Relaxed crystal structures

Sb2O3 (Fd-3m), relaxed in r2SCAN+rVV10:
{"group": "Fd-3m", "origin": 1, "cell": {"a": 11.096}, "sites": [["Sb", "32e", 0.8841, 0.8841, 0.8841], ["O", "48f", 0.1873, 0, 0]]}

LiBeSbO4 (Pnma), relaxed in r2SCAN+rVV10:
{"group": "Pnma", "cell": {"a": 9.908, "b": 5.681, "c": 4.653}, "sites": [["Li", "4a", 0, 0, 0], ["Sb", "4c", 0.2685, 0.25, 0.9889], ["Be", "4c", 0.082, 0.25, 0.4446], ["O", "4c", 0.1005, 0.25, 0.778], ["O", "4c", 0.4349, 0.25, 0.1945], ["O", "8d", 0.1678, 0.0316, 0.2672]]}
